Relaxed surfaces of Ni2Pt3Mn (P4/mmm)

Miller indices refer to the conventional cell with roughly a = 3.9 Å, c = 11.0 Å. A slab's termination, or an adsorbate's site, needn't be the most stable one. Unless it was free, the lattice is the bulk crystal's, which may come from another functional.

A (203) slab (16 Mn, 32 Ni and 48 Pt atoms, net moment 22.1 μB), relaxed in r2SCAN with the first 42 atoms held:
96
Lattice="3.8614 0 0 0 24.7978 0 0 0 27.931" pbc="T T F"
Pt 0 3.945 11.399
Pt 1.931 8.123 11.423
Pt 0 12.155 11.37
Pt 1.931 16.344 11.399
Pt 0 20.532 11.429
Pt 1.931 24.564 11.375
Mn 0 1.401 12.239
Ni 0 9.677 12.245
Ni 1.931 13.804 12.241
Ni 1.931 5.579 12.263
Mn 0 17.981 12.264
Ni 1.931 22.087 12.25
Pt 1.931 3.043 13.106
Pt 0 7.221 13.13
Pt 1.931 11.253 13.077
Pt 0 15.442 13.106
Pt 1.931 19.63 13.136
Pt 0 23.662 13.082
Mn 0 12.903 13.949
Ni 1.931 0.506 13.95
Mn 0 4.684 13.974
Ni 1.931 8.796 13.963
Ni 1.931 17.079 13.972
Ni 0 21.206 13.968
Pt 0 2.141 14.814
Pt 1.931 6.319 14.838
Pt 0 10.351 14.784
Pt 1.931 14.54 14.814
Pt 0 18.728 14.843
Pt 1.931 22.76 14.79
Ni 1.931 3.775 15.677
Ni 0 7.873 15.659
Ni 1.931 12 15.656
Mn 0 16.177 15.679
Ni 1.931 20.283 15.665
Mn 0 24.395 15.654
Pt 1.931 1.239 16.521
Pt 0 5.417 16.545
Pt 1.931 9.449 16.491
Pt 0 13.638 16.521
Pt 0 21.858 16.497
Pt 1.931 17.826 16.55
Mn 0 8.388 7.215
Ni 1.931 20.68 7.356
Ni 0 24.7 7.405
Pt 1.931 1.517 8.005
Pt 1.931 9.963 8.043
Pt 0 22.261 8.002
Pt 0 5.933 8.07
Pt 0 14.088 8.111
Pt 1.931 18.226 8.071
Mn 0 3.24 8.684
Ni 1.931 23.855 8.734
Ni 1.931 7.429 8.787
Ni 0 11.51 8.765
Ni 1.931 15.595 8.871
Mn 0 19.741 8.873
Pt 1.931 4.837 9.625
Pt 1.931 12.986 9.607
Pt 0 17.18 9.634
Pt 0 0.719 9.716
Pt 0 9.058 9.743
Pt 1.931 21.47 9.76
Ni 1.931 2.349 10.538
Ni 0 23.02 10.531
Mn 0 6.484 10.575
Ni 1.931 10.596 10.567
Mn 0 14.677 10.581
Ni 1.931 18.868 10.577
Ni 1.931 6.978 17.337
Mn 0 2.873 17.361
Mn 0 11.091 17.353
Ni 1.931 15.273 17.383
Ni 0 19.407 17.37
Ni 1.931 23.515 17.356
Pt 1.931 4.496 18.21
Pt 0 8.5 18.19
Pt 1.931 20.945 18.169
Pt 0 0.391 18.288
Pt 1.931 12.747 18.283
Pt 0 16.974 18.25
Ni 1.931 1.966 19.075
Ni 1.931 10.161 19.11
Mn 0 14.384 19.144
Ni 1.931 18.52 19.107
Mn 0 22.618 19.09
Ni 0 6.03 19.262
Pt 0 3.553 19.891
Pt 1.931 7.606 19.873
Pt 0 11.688 19.851
Pt 1.931 16.046 19.851
Pt 0 20.095 19.881
Pt 1.931 24.168 19.857
Ni 1.931 21.696 20.54
Ni 1.931 5.173 20.561
Mn 0 9.225 20.684
